Relaxed crystal structures

Fe2HfSn (Fm-3m), relaxed in PBE:
{"group": "Fm-3m", "cell": {"a": 6.211}, "sites": [["Sn", "4a", 0, 0, 0], ["Hf", "4b", 0.5, 0.5, 0.5], ["Fe", "8c", 0.25, 0.25, 0.25]]}
